Relaxed structures from a DFT study of SiBr2Cl adsorbed on Si-terminated Mo3Si(110)

They can include metastable forms and reference structures, such as a clean host or a free molecule. Learned potentials proposed many of the starting structures, and made any amorphous part.

A slab (Br2ClMo48Si25), relaxed in rev-vdW-DF2 with the first 32 atoms held:
76
Lattice="11.9807 0 0 -3.9936 11.2955 0 0 0 22.5" pbc="T T F"
Si 5.99 0 6
Si 9.984 1.412 6
Si 1.997 2.824 6
Si 5.99 4.236 6
Si -1.997 5.648 6
Si 1.997 7.06 6
Si 5.99 8.472 6
Si -1.997 9.884 6
Mo 0.499 0.706 6.865
Mo 3.494 0.706 6.865
Mo -0.499 3.53 6.865
Mo 8.486 3.53 6.865
Mo 4.493 6.354 6.865
Mo 7.488 6.354 6.865
Mo 0.499 9.178 6.865
Mo 3.494 9.178 6.865
Mo 7.987 0.706 7.729
Mo 5.99 2.118 7.729
Mo 3.994 3.53 7.729
Mo 1.997 4.942 7.729
Mo 0 6.354 7.729
Mo -1.997 7.766 7.729
Mo 7.987 9.178 7.729
Mo 5.99 10.589 7.729
Mo 1.498 2.118 8.594
Mo 10.483 2.118 8.594
Mo 6.489 4.942 8.594
Mo 9.485 4.942 8.594
Mo 2.496 7.766 8.594
Mo 5.491 7.766 8.594
Mo -1.498 10.589 8.594
Mo 1.498 10.589 8.594
Si 0.013 0.007 9.435
Si 3.976 1.405 9.444
Si 7.989 2.839 9.435
Si -0.016 4.213 9.434
Si 3.993 5.649 9.448
Si 7.987 7.041 9.444
Si 0.001 8.471 9.448
Si 3.989 9.878 9.423
Mo 9.422 0.617 10.317
Mo 6.544 0.797 10.316
Mo 5.402 3.465 10.326
Mo 2.53 3.626 10.331
Mo 1.435 6.265 10.268
Mo -1.418 6.417 10.331
Mo -2.528 9.072 10.326
Mo 6.558 9.26 10.316
Mo 4.011 7.775 11.14
Mo 2 9.197 11.14
Mo 1.989 0.695 11.161
Mo -0.012 2.101 11.158
Mo 9.972 3.513 11.158
Mo 7.979 4.93 11.161
Mo 5.989 6.35 11.168
Mo -0.003 10.587 11.168
Mo 4.418 2.042 12.102
Mo 7.523 2.177 12.113
Mo 8.44 7.67 12.101
Mo 4.447 10.525 12.097
Mo 7.532 10.642 12.113
Mo 0.429 4.842 12.194
Mo 3.555 5.057 12.213
Mo -0.412 7.861 12.212
Si 1.971 7.023 12.549
Si 6.028 0.066 12.687
Si 9.936 1.344 12.692
Si 2.028 2.878 12.693
Si 5.937 4.155 12.698
Si -1.957 5.696 12.693
Si 6.04 8.529 12.687
Si -2.055 9.806 12.698
Si 0.775 5.334 14.571
Br 3.165 5.398 15.041
Br 0.04 7.609 15.04
Cl 0.088 4.364 16.282

A slab (Br2ClMo48Si25), relaxed in rev-vdW-DF2 with the first 32 atoms held:
76
Lattice="11.9807 0 0 -3.9936 11.2955 0 0 0 22.5" pbc="T T F"
Si 5.99 0 6
Si 9.984 1.412 6
Si 1.997 2.824 6
Si 5.99 4.236 6
Si -1.997 5.648 6
Si 1.997 7.06 6
Si 5.99 8.472 6
Si -1.997 9.884 6
Mo 0.499 0.706 6.865
Mo 3.494 0.706 6.865
Mo -0.499 3.53 6.865
Mo 8.486 3.53 6.865
Mo 4.493 6.354 6.865
Mo 7.488 6.354 6.865
Mo 0.499 9.178 6.865
Mo 3.494 9.178 6.865
Mo 7.987 0.706 7.729
Mo 5.99 2.118 7.729
Mo 3.994 3.53 7.729
Mo 1.997 4.942 7.729
Mo 0 6.354 7.729
Mo -1.997 7.766 7.729
Mo 7.987 9.178 7.729
Mo 5.99 10.589 7.729
Mo 1.498 2.118 8.594
Mo 10.483 2.118 8.594
Mo 6.489 4.942 8.594
Mo 9.485 4.942 8.594
Mo 2.496 7.766 8.594
Mo 5.491 7.766 8.594
Mo -1.498 10.589 8.594
Mo 1.498 10.589 8.594
Si 0.004 0.006 9.446
Si 3.984 1.402 9.433
Si 8.002 2.834 9.441
Si -0.016 4.226 9.443
Si 4 5.657 9.431
Si 7.978 7.051 9.439
Si 0.004 8.482 9.438
Si 3.994 9.869 9.441
Mo 9.453 0.607 10.322
Mo 6.556 0.792 10.313
Mo 5.431 3.442 10.318
Mo 2.551 3.614 10.318
Mo 1.431 6.267 10.316
Mo -1.467 6.448 10.319
Mo -2.572 9.111 10.296
Mo 6.569 9.251 10.322
Mo 0.01 10.6 11.146
Mo 1.993 0.708 11.163
Mo 0 2.12 11.172
Mo 9.983 3.535 11.168
Mo 7.98 4.937 11.167
Mo 5.986 6.342 11.151
Mo 3.987 7.753 11.151
Mo 2 9.176 11.155
Mo 4.447 2.053 12.1
Mo 7.527 2.17 12.115
Mo 0.442 4.888 12.115
Mo 3.537 5.002 12.106
Mo -0.438 7.84 12.083
Mo 4.442 10.5 12.091
Mo 8.396 7.679 12.223
Mo 7.575 10.699 12.215
Si -2.006 9.796 12.632
Si 6.04 0.059 12.683
Si 9.921 1.349 12.689
Si 2.037 2.891 12.691
Si 5.945 4.174 12.693
Si -1.964 5.731 12.709
Si 1.953 6.994 12.687
Si 6.006 8.517 12.67
Si 8.322 8.155 14.667
Br 7.753 10.526 14.965
Br 6.665 7.206 15.914
Cl -1.987 8.057 15.93

A slab (Br2ClMo48Si25), relaxed in rev-vdW-DF2 with the first 32 atoms held:
76
Lattice="11.9807 0 0 -3.9936 11.2955 0 0 0 22.5" pbc="T T F"
Si 5.99 0 6
Si 9.984 1.412 6
Si 1.997 2.824 6
Si 5.99 4.236 6
Si -1.997 5.648 6
Si 1.997 7.06 6
Si 5.99 8.472 6
Si -1.997 9.884 6
Mo 0.499 0.706 6.865
Mo 3.494 0.706 6.865
Mo -0.499 3.53 6.865
Mo 8.486 3.53 6.865
Mo 4.493 6.354 6.865
Mo 7.488 6.354 6.865
Mo 0.499 9.178 6.865
Mo 3.494 9.178 6.865
Mo 7.987 0.706 7.729
Mo 5.99 2.118 7.729
Mo 3.994 3.53 7.729
Mo 1.997 4.942 7.729
Mo 0 6.354 7.729
Mo -1.997 7.766 7.729
Mo 7.987 9.178 7.729
Mo 5.99 10.589 7.729
Mo 1.498 2.118 8.594
Mo 10.483 2.118 8.594
Mo 6.489 4.942 8.594
Mo 9.485 4.942 8.594
Mo 2.496 7.766 8.594
Mo 5.491 7.766 8.594
Mo -1.498 10.589 8.594
Mo 1.498 10.589 8.594
Si 0.001 0.018 9.444
Si 3.993 1.41 9.449
Si 8.003 2.848 9.431
Si -0.002 4.221 9.436
Si 4.011 5.655 9.444
Si 7.974 7.054 9.435
Si 0.004 8.477 9.423
Si 3.993 9.884 9.449
Mo 9.406 0.642 10.33
Mo 6.553 0.795 10.266
Mo 5.455 3.434 10.332
Mo 2.584 3.596 10.327
Mo 1.443 6.262 10.316
Mo -1.435 6.442 10.317
Mo -2.564 9.096 10.316
Mo 6.521 9.284 10.328
Mo 1.993 9.156 11.137
Mo -0.018 10.58 11.142
Mo 1.998 0.711 11.17
Mo 0.007 2.129 11.162
Mo 9.995 3.545 11.16
Mo 7.999 4.96 11.156
Mo 5.999 6.367 11.161
Mo 3.996 7.768 11.168
Mo 0.464 4.883 12.113
Mo 3.568 5.015 12.105
Mo 8.441 7.712 12.113
Mo -0.454 7.83 12.098
Mo 7.533 10.686 12.104
Mo 4.443 2.012 12.213
Mo 7.553 2.221 12.184
Mo 4.405 10.498 12.212
Si 6.017 0.03 12.542
Si 9.939 1.363 12.695
Si 2.052 2.903 12.699
Si 5.961 4.191 12.692
Si -1.949 5.716 12.692
Si 1.958 6.994 12.687
Si 6.047 8.551 12.7
Si -2.048 9.826 12.688
Si 7.104 1.773 14.552
Cl 4.914 1.699 14.964
Br 3.861 10.783 15.045
Br 7.836 2.863 16.384

A slab (Br2ClMo48Si25), relaxed in rev-vdW-DF2 with the first 32 atoms held:
76
Lattice="11.9807 0 0 -3.9936 11.2955 0 0 0 22.5" pbc="T T F"
Si 5.99 0 6
Si 9.984 1.412 6
Si 1.997 2.824 6
Si 5.99 4.236 6
Si -1.997 5.648 6
Si 1.997 7.06 6
Si 5.99 8.472 6
Si -1.997 9.884 6
Mo 0.499 0.706 6.865
Mo 3.494 0.706 6.865
Mo -0.499 3.53 6.865
Mo 8.486 3.53 6.865
Mo 4.493 6.354 6.865
Mo 7.488 6.354 6.865
Mo 0.499 9.178 6.865
Mo 3.494 9.178 6.865
Mo 7.987 0.706 7.729
Mo 5.99 2.118 7.729
Mo 3.994 3.53 7.729
Mo 1.997 4.942 7.729
Mo 0 6.354 7.729
Mo -1.997 7.766 7.729
Mo 7.987 9.178 7.729
Mo 5.99 10.589 7.729
Mo 1.498 2.118 8.594
Mo 10.483 2.118 8.594
Mo 6.489 4.942 8.594
Mo 9.485 4.942 8.594
Mo 2.496 7.766 8.594
Mo 5.491 7.766 8.594
Mo -1.498 10.589 8.594
Mo 1.498 10.589 8.594
Si 0.017 0.007 9.444
Si 3.981 1.406 9.435
Si 7.991 2.83 9.423
Si -0.001 4.236 9.448
Si 3.995 5.666 9.444
Si 7.986 7.058 9.449
Si 0.016 8.495 9.431
Si 3.991 9.869 9.436
Mo 9.43 0.614 10.316
Mo 6.552 0.795 10.317
Mo 5.423 3.449 10.316
Mo 2.527 3.637 10.327
Mo 1.419 6.29 10.33
Mo -1.435 6.443 10.266
Mo -2.532 9.082 10.332
Mo 6.577 9.244 10.327
Mo 9.981 3.508 11.137
Mo 7.969 4.933 11.142
Mo 2.006 0.72 11.161
Mo 0.003 2.12 11.168
Mo 5.992 6.359 11.17
Mo 4.001 7.777 11.163
Mo 2.008 9.193 11.16
Mo 0.012 10.607 11.157
Mo 4.448 2.065 12.113
Mo 7.533 2.182 12.098
Mo 3.54 5.038 12.103
Mo 4.458 10.53 12.113
Mo 7.561 10.663 12.104
Mo 0.412 4.85 12.211
Mo 8.437 7.659 12.213
Mo -0.434 7.868 12.184
Si -1.97 5.677 12.543
Si 6.038 0.068 12.692
Si 9.945 1.346 12.687
Si 2.054 2.904 12.7
Si 5.94 4.178 12.688
Si 1.952 7.01 12.695
Si 6.046 8.551 12.699
Si -2.026 9.838 12.692
Si -0.881 7.422 14.553
Br -0.13 5.138 15.046
Cl 8.911 7.346 14.967
Br -0.148 8.512 16.385
